Relaxed surfaces of HgBi2 (P-3m1)

Miller indices refer to the conventional cell with roughly a = 4.4 Å, c = 5.6 Å. A slab's termination, or an adsorbate's site, needn't be the most stable one. Unless it was free, the lattice is the bulk crystal's, which may come from another functional.

A (01-13) slab (26 Bi and 13 Hg atoms), relaxed in r2SCAN+rVV10:
39
Lattice="4.4692 0 0 -2.2346 12.8739 0 0 0 35.5141" pbc="T T F"
Bi 0.002 3.568 7.549
Hg 0.002 9.947 7.474
Hg 2.235 12.201 8.044
Bi 2.234 7.485 8.607
Bi 2.236 1.882 8.745
Bi 0 5.726 9.759
Bi 0.002 11.074 10.599
Hg 2.235 3.628 11.141
Bi 2.236 9.061 11.255
Bi 0.001 1.386 12.198
Hg 0.006 7.107 12.719
Bi 0.001 12.471 13.323
Bi 2.241 4.995 13.819
Hg 2.236 10.339 14.35
Bi 0.007 3.078 14.785
Bi 0 8.417 15.649
Hg 2.24 1.19 16.153
Bi 2.236 6.511 16.588
Bi 2.233 11.961 17.255
Hg 0 4.58 17.757
Bi 0.001 10.073 18.259
Bi 2.233 2.649 18.926
Hg 2.229 7.97 19.361
Bi 0 0.744 19.865
Bi -0.007 6.082 20.729
Hg -0.001 11.695 21.164
Bi 2.228 4.165 21.695
Bi 2.233 9.563 22.191
Hg -0.006 2.053 22.795
Bi -0.001 7.774 23.316
Bi 2.233 0.099 24.259
Hg 2.234 5.533 24.373
Bi 2.233 10.96 24.916
Bi 0 3.434 25.755
Bi 2.233 7.278 26.769
Bi 2.235 1.675 26.907
Hg 0 9.833 27.47
Bi -0.002 5.593 27.965
Hg 2.233 12.087 28.041

A (21-31) slab (40 Bi and 20 Hg atoms), relaxed in r2SCAN+rVV10:
60
Lattice="9.5308 0 0 -0.2007 14.266 0 0 0 28.6073" pbc="T T F"
Hg 9.042 13.733 7.374
Bi 4.82 0.102 7.661
Bi 4.728 7.03 7.737
Bi 8.721 3.166 8.01
Bi 8.447 10.379 7.988
Hg 6.398 4.777 8.22
Hg 6.148 12.034 8.216
Hg 3.43 3.359 8.272
Hg 3.434 10.39 8.367
Bi 7.17 7.958 9.445
Bi 2.289 0.05 9.473
Bi 7.118 1.037 9.55
Bi 2.199 7.109 9.524
Bi 0.863 11.427 10.209
Bi 0.966 4.28 10.332
Bi 5.269 2.871 11.101
Bi 5.386 9.756 11.064
Hg 0.129 8.663 11.582
Hg 0.242 1.453 11.655
Bi 4.22 0.08 11.856
Bi 4.023 7.162 11.981
Bi 8.355 5.667 12.127
Bi 8.336 12.741 12.16
Hg 3.01 11.372 12.646
Hg 2.959 4.161 12.964
Bi 7.36 2.949 13.301
Bi 7.325 10.037 13.387
Bi 2.202 8.545 14.032
Bi 2.385 1.181 14.056
Hg 6.281 7.089 14.343
Hg 6.192 14.222 14.264
Bi 0.758 5.864 14.551
Bi 0.741 12.766 14.576
Bi 5.149 11.273 15.22
Bi 5.315 4.095 15.307
Hg 0.184 2.883 15.644
Hg -0.067 9.939 15.961
Bi 4.137 8.57 16.447
Bi 4.32 1.377 16.481
Bi 8.451 14.148 16.627
Bi 8.454 6.965 16.751
Hg 2.902 5.592 16.952
Hg 2.814 12.647 17.025
Bi 7.405 4.173 17.506
Bi 7.088 11.554 17.543
Bi 2.177 2.764 18.275
Bi 2.08 9.884 18.398
Bi 5.556 6.007 19.058
Bi 0.855 6.994 19.134
Bi 0.743 14.202 19.083
Bi 5.304 13.353 19.162
Hg 9.039 10.92 20.24
Hg 9.244 3.686 20.335
Hg 6.276 2.267 20.388
Hg 6.325 9.277 20.391
Bi 3.954 3.878 20.597
Bi 4.026 10.931 20.62
Bi 7.947 0.014 20.87
Bi 7.855 6.943 20.946
Hg 3.432 7.577 21.233

A (21-31) slab (56 Bi and 28 Hg atoms), relaxed in r2SCAN+rVV10:
84
Lattice="9.5308 0 0 -0.2007 14.266 0 0 0 34.2662" pbc="T T F"
Hg 9.077 13.699 7.452
Bi 4.635 14.253 7.634
Bi 4.727 7.038 7.652
Bi 8.689 3.126 8
Bi 8.534 10.293 8.007
Hg 3.524 3.238 8.245
Hg 6.392 4.786 8.164
Hg 3.467 10.353 8.233
Hg 6.25 11.973 8.193
Bi 2.196 7.059 9.428
Bi 2.132 14.219 9.45
Bi 7.076 1.002 9.537
Bi 7.073 7.984 9.468
Bi 0.969 11.331 10.227
Bi 1.034 4.208 10.263
Bi 5.278 9.841 11.036
Bi 5.25 2.854 11.114
Hg 0.061 8.572 11.45
Hg 0.162 1.405 11.462
Bi 4.148 0.103 11.922
Bi 3.99 7.185 11.894
Bi 8.457 5.583 12.121
Bi 8.432 12.677 12.155
Hg 3.015 11.353 12.818
Hg 3.039 4.225 12.961
Bi 7.376 2.908 13.297
Bi 7.294 10.007 13.313
Bi 2.153 1.278 13.913
Bi 2.041 8.453 13.888
Hg 6.363 7.051 14.204
Hg 6.279 14.186 14.176
Bi 0.805 5.701 14.58
Bi 0.77 12.774 14.609
Bi 5.234 11.311 15.234
Bi 5.355 4.178 15.276
Hg 9.487 2.822 15.768
Hg -0.118 9.919 15.787
Bi 4.22 1.419 16.189
Bi 4.106 8.553 16.167
Bi 8.373 14.137 16.633
Bi 8.466 7.017 16.699
Hg 3.106 5.647 17.095
Hg 3.081 12.775 17.171
Bi 7.344 4.285 17.633
Bi 7.251 11.405 17.567
Bi 2.167 2.737 18.077
Bi 2.08 9.869 18.099
Hg 6.431 1.334 18.499
Hg 6.305 8.503 18.479
Bi 0.953 7.111 19.032
Bi 0.831 14.244 18.99
Bi 5.416 5.648 19.658
Bi 5.382 12.721 19.686
Hg 9.438 4.236 20.091
Hg 9.354 11.371 20.063
Bi 4.234 2.878 20.354
Bi 4.146 9.969 20.379
Bi 8.542 1.248 20.969
Bi 8.423 8.415 20.953
Hg 3.148 14.197 21.305
Hg 3.172 7.069 21.448
Bi 7.286 5.745 22.111
Bi 7.26 12.839 22.145
Bi 2.239 4.053 22.345
Bi 2.196 11.237 22.372
Hg 6.225 2.751 22.804
Hg 6.125 9.85 22.816
Bi 1.137 1.302 23.152
Bi 0.909 8.581 23.231
Bi 5.218 7.091 24.039
Bi 5.153 14.214 24.003
Bi 8.842 3.154 24.729
Bi 4.054 4.203 24.817
Bi 8.645 10.438 24.798
Bi 3.991 11.363 24.839
Hg 2.864 0.918 26.021
Hg 2.72 8.069 26.034
Hg -0.063 6.449 26.073
Hg 9.326 13.636 26.102
Bi 7.23 1.03 26.266
Bi 7.183 8.129 26.259
Bi 1.551 4.169 26.632
Bi 1.46 11.384 26.614
Hg 6.64 4.723 26.815

A (11-20) slab (16 Bi and 8 Hg atoms), relaxed in r2SCAN+rVV10:
24
Lattice="5.5603 0 0 0 7.7408 0 0 0 30.102" pbc="T T F"
Bi 3.351 2.402 7.064
Bi 2.21 5.339 7.064
Hg 0 0 7.173
Hg 0 3.87 8.048
Bi 1.999 1.327 9.553
Bi 3.562 6.413 9.553
Bi 3.786 2.696 11.614
Bi 1.774 5.045 11.614
Hg 0 0 11.809
Bi 2.049 1.388 13.801
Bi 3.511 6.353 13.801
Hg 0 3.87 14.167
Hg 0 0 15.935
Bi 3.511 2.483 16.301
Bi 2.049 5.258 16.301
Hg 0 3.87 18.293
Bi 1.774 1.175 18.488
Bi 3.786 6.566 18.488
Bi 3.562 2.543 20.549
Bi 1.999 5.198 20.549
Hg 0 0 22.054
Hg 0 3.87 22.929
Bi 2.21 1.469 23.038
Bi 3.351 6.272 23.038

A (0001) slab (12 Bi and 6 Hg atoms), relaxed in r2SCAN+rVV10:
18
Lattice="4.4692 0 0 0 7.7408 0 0 0 31.1408" pbc="T T F"
Hg 0 0.039 7.034
Bi 0 2.735 8.944
Bi 2.235 6.255 9.034
Bi 2.235 1.262 10.455
Bi 0 5.164 10.825
Hg 0 0.134 12.697
Hg 2.235 3.696 12.703
Bi 2.235 6.407 14.704
Bi 0 2.619 14.773
Bi 2.235 1.252 16.368
Bi 0 5.205 16.437
Hg 0 0.174 18.438
Hg 2.235 3.737 18.444
Bi 2.235 6.447 20.316
Bi 0 2.609 20.686
Bi 0 5.356 22.107
Bi 2.235 1.136 22.196
Hg 2.235 3.831 24.106

A (21-31) slab (20 Bi and 10 Hg atoms), relaxed in r2SCAN+rVV10 with the first 10 atoms held:
30
Lattice="7.1337 0 0 0.1341 9.5299 0 0 0 28.1527" pbc="T T F"
Bi 7.171 4.219 11.929
Bi 1.631 8.533 12.434
Hg 2.934 3.203 12.889
Bi 4.371 7.402 13.344
Bi 5.83 2.186 13.849
Hg 0.134 6.386 14.304
Bi 1.437 1.056 14.758
Bi 3.031 5.37 15.264
Hg 4.334 0.039 15.718
Bi 5.771 4.239 16.173
Hg 0.784 9.358 7.374
Bi 0.219 4.819 7.653
Bi 4.133 8.731 8.062
Hg 2.498 6.416 8.219
Hg 3.961 3.419 8.368
Bi 0.138 2.347 9.504
Bi 6.389 7.153 9.489
Bi 2.9 0.991 10.411
Bi 4.471 5.402 11.045
Hg 5.756 0.141 11.433
Bi 0.323 8.652 16.762
Hg 1.577 3.131 17.149
Bi 2.981 7.342 17.585
Bi 4.455 2.254 18.237
Bi 0.118 1.013 19.149
Bi 1.13 5.585 19.191
Hg 3.533 9.336 20.204
Hg 5.082 6.413 20.387
Bi 3.456 4.1 20.555
Bi 0.222 8.014 20.958

A (30-32) slab (40 Bi and 20 Hg atoms), relaxed in r2SCAN+rVV10 with the first 24 atoms held:
60
Lattice="8.9383 0 0 0 18.3894 0 0 0 25.7166" pbc="T T F"
Bi 0 17.959 10.741
Bi 4.469 17.959 10.741
Hg 2.235 3.414 11.103
Hg 6.704 3.414 11.103
Bi 0 7.26 11.465
Bi 4.469 7.26 11.465
Bi 2.235 11.286 11.911
Bi 6.704 11.286 11.911
Hg 0 15.131 12.273
Hg 4.469 15.131 12.273
Bi 2.235 0.587 12.635
Bi 6.704 0.587 12.635
Bi 0 4.613 13.081
Bi 4.469 4.613 13.081
Hg 2.235 8.458 13.443
Hg 6.704 8.458 13.443
Bi 0 12.303 13.805
Bi 4.469 12.303 13.805
Bi 2.235 16.329 14.252
Bi 6.704 16.329 14.252
Hg 0 1.785 14.614
Hg 4.469 1.785 14.614
Bi 2.235 5.63 14.976
Bi 6.704 5.63 14.976
Bi 6.88 0.658 7.132
Bi 2.284 0.863 7.078
Hg 8.906 4.999 7.553
Hg 4.527 4.909 7.663
Bi 3.396 8.71 7.744
Hg 7.766 16.413 7.963
Bi 4.463 14.082 8.131
Bi 8.768 13.671 8.158
Hg 3.345 11.472 8.327
Hg 2.23 16.819 8.626
Bi 4.613 1.885 8.783
Bi 0.078 1.986 8.837
Bi 6.067 9.56 9.04
Hg 0.389 10.148 9.43
Bi 2.27 6.45 9.526
Bi 6.703 6.642 9.488
Bi 2.119 14.293 10.098
Bi 6.618 13.948 10.286
Bi 4.503 9.607 15.374
Bi 0.079 9.47 15.647
Bi 4.522 17.323 16.104
Bi 8.89 17.418 16.078
Hg 0.038 13.679 16.407
Bi 2.119 3.206 16.883
Bi 6.537 3.321 16.951
Hg 8.888 6.889 17.059
Hg 6.005 12.649 17.094
Bi 6.666 9.921 17.506
Bi 2.427 9.93 17.562
Hg 3.366 7.187 17.757
Bi 5.212 15.15 18.139
Hg 2.229 0.115 18.34
Hg 6.823 0.394 18.382
Bi 8.179 15.569 18.436
Bi 8.875 4.412 18.595
Bi 4.255 4.554 18.579

A (31-41) slab (22 Bi and 11 Hg atoms), relaxed in r2SCAN+rVV10 with the first 9 atoms held:
33
Lattice="7.1337 0 0 -2.6658 12.7915 0 0 0 25.0252" pbc="T T F"
Bi 1.437 1.882 11.446
Bi 3.031 6.225 11.471
Hg 4.468 10.449 11.459
Hg 4.334 0.978 12.513
Bi 5.771 5.202 12.5
Bi 0.231 9.545 12.525
Bi 0.097 0.074 13.579
Hg 1.534 4.298 13.567
Bi 2.971 8.522 13.554
Bi 3.088 0.852 7.065
Bi 4.773 5.985 7.169
Hg -0.84 9.832 7.312
Hg 3.4 3.574 7.765
Bi 0.038 4.311 8.062
Hg 5.736 0.423 8.25
Bi 2.428 9.309 8.187
Hg 1.074 6.87 8.739
Bi -1.307 12.507 9.261
Bi 4.755 7.84 9.547
Bi 1.533 11.24 10.406
Bi 5.846 2.968 10.458
Bi 4.469 3.508 14.62
Bi 0.156 11.779 14.567
Bi 1.247 6.907 15.478
Bi 0.175 2.24 15.764
Hg 4.928 7.878 16.286
Hg 2.932 1.533 16.775
Bi 3.574 5.439 16.838
Bi -1.17 10.436 16.963
Hg 2.602 11.173 17.26
Hg -0.291 4.916 17.714
Bi 1.229 8.762 17.856
Bi 5.58 1.104 17.961
